Relaxed structures from a DFT study of the reaction PH3(g) → PH2* + H* (dissociative adsorption) at the two atoms of one dimer (bare Si and bare Si) on otherwise H-covered Si(001)-2×1

They can include metastable forms and reference structures, such as a clean host or a free molecule. Learned potentials proposed many of the starting structures, and made any amorphous part.

A slab (H49PSi112), relaxed in r2SCAN+rVV10 with the first 64 atoms held:
162
Lattice="15.3748 0 0 0 15.3748 0 0 0 25" pbc="T T F"
H 1.922 0.789 6
H 5.766 0.789 6
H 9.609 0.789 6
H 13.453 0.789 6
H 1.922 3.055 6
H 5.766 3.055 6
H 9.609 3.055 6
H 13.453 3.055 6
H 1.922 4.633 6
H 5.766 4.633 6
H 9.609 4.633 6
H 13.453 4.633 6
H 1.922 6.899 6
H 5.766 6.899 6
H 9.609 6.899 6
H 13.453 6.899 6
H 1.922 8.476 6
H 5.766 8.476 6
H 9.609 8.476 6
H 13.453 8.476 6
H 1.922 10.742 6
H 5.766 10.742 6
H 9.609 10.742 6
H 13.453 10.742 6
H 1.922 12.32 6
H 5.766 12.32 6
H 9.609 12.32 6
H 13.453 12.32 6
H 1.922 14.586 6
H 5.766 14.586 6
H 9.609 14.586 6
H 13.453 14.586 6
Si 1.922 1.922 6.968
Si 5.766 1.922 6.968
Si 9.609 1.922 6.968
Si 13.453 1.922 6.968
Si 1.922 5.766 6.968
Si 5.766 5.766 6.968
Si 9.609 5.766 6.968
Si 13.453 5.766 6.968
Si 1.922 9.609 6.968
Si 5.766 9.609 6.968
Si 9.609 9.609 6.968
Si 13.453 9.609 6.968
Si 1.922 13.453 6.968
Si 5.766 13.453 6.968
Si 9.609 13.453 6.968
Si 13.453 13.453 6.968
Si 0 1.922 8.327
Si 3.844 1.922 8.327
Si 7.687 1.922 8.327
Si 11.531 1.922 8.327
Si 0 5.766 8.327
Si 3.844 5.766 8.327
Si 7.687 5.766 8.327
Si 11.531 5.766 8.327
Si 0 9.609 8.327
Si 3.844 9.609 8.327
Si 7.687 9.609 8.327
Si 11.531 9.609 8.327
Si 0 13.453 8.327
Si 3.844 13.453 8.327
Si 7.687 13.453 8.327
Si 11.531 13.453 8.327
Si 3.878 0 9.685
Si 7.657 0 9.685
Si 11.565 0 9.684
Si 15.342 0 9.683
Si 3.874 3.843 9.683
Si 7.656 3.843 9.682
Si 11.567 3.842 9.683
Si 15.336 3.845 9.687
Si 3.874 7.687 9.683
Si 7.661 7.687 9.683
Si 11.568 7.687 9.685
Si 15.337 7.687 9.685
Si 3.874 11.531 9.684
Si 7.656 11.532 9.682
Si 11.567 11.532 9.683
Si 15.336 11.53 9.687
Si 1.922 0 10.958
Si 9.611 0 10.961
Si 1.919 3.844 10.958
Si 9.611 3.838 10.951
Si 1.919 7.687 10.957
Si 9.613 7.687 10.96
Si 1.919 11.53 10.958
Si 9.611 11.536 10.952
Si 5.768 0 11.127
Si 13.454 0 11.126
Si 5.766 3.84 11.121
Si 13.448 3.853 11.136
Si 5.768 7.687 11.116
Si 13.454 7.687 11.133
Si 5.766 11.535 11.121
Si 13.448 11.522 11.136
Si 1.921 1.922 12.274
Si 9.615 1.923 12.274
Si 1.916 5.767 12.274
Si 9.65 5.758 12.266
Si 1.916 9.608 12.274
Si 9.65 9.617 12.267
Si 1.921 13.453 12.274
Si 9.615 13.452 12.274
Si 5.768 1.923 12.529
Si 13.452 1.923 12.525
Si 5.761 5.767 12.515
Si 13.427 5.773 12.546
Si 5.761 9.608 12.516
Si 13.427 9.602 12.546
Si 5.768 13.452 12.529
Si 13.451 13.452 12.525
Si 7.807 5.737 13.728
Si 7.807 9.637 13.728
Si 0.108 1.923 13.767
Si 3.735 1.921 13.766
Si 7.802 1.923 13.769
Si 11.425 1.929 13.771
Si 0.1 5.768 13.766
Si 3.735 5.763 13.763
Si 11.407 5.854 13.814
Si 11.407 9.521 13.814
Si 0.1 9.607 13.766
Si 3.735 9.612 13.764
Si 11.425 13.445 13.771
Si 0.108 13.452 13.767
Si 3.735 13.454 13.766
Si 7.801 13.452 13.769
Si 8.65 7.687 14.754
Si 0.717 0 14.985
Si 3.125 0 14.986
Si 8.413 0 14.988
Si 10.821 0 14.984
Si 0.715 3.847 14.985
Si 3.123 3.843 14.984
Si 8.437 3.843 14.98
Si 10.846 3.874 14.973
Si 0.714 7.688 14.989
Si 3.122 7.688 14.976
Si 0.714 11.528 14.985
Si 3.123 11.532 14.984
Si 8.436 11.531 14.98
Si 10.845 11.501 14.974
Si 10.992 7.687 15.299
H 0.185 0 16.381
H 3.662 0 16.38
H 7.876 0 16.382
H 11.35 0.001 16.381
H 0.187 3.843 16.382
H 3.662 3.848 16.378
H 11.346 3.847 16.381
H 7.883 3.867 16.371
H 0.194 7.687 16.388
H 3.668 7.688 16.372
H 0.186 11.531 16.382
H 3.661 11.528 16.378
H 7.882 11.508 16.371
H 11.345 11.528 16.382
P 7.656 7.691 16.82
H 6.246 7.682 16.886
H 7.974 8.786 17.643
H 7.986 6.607 17.656
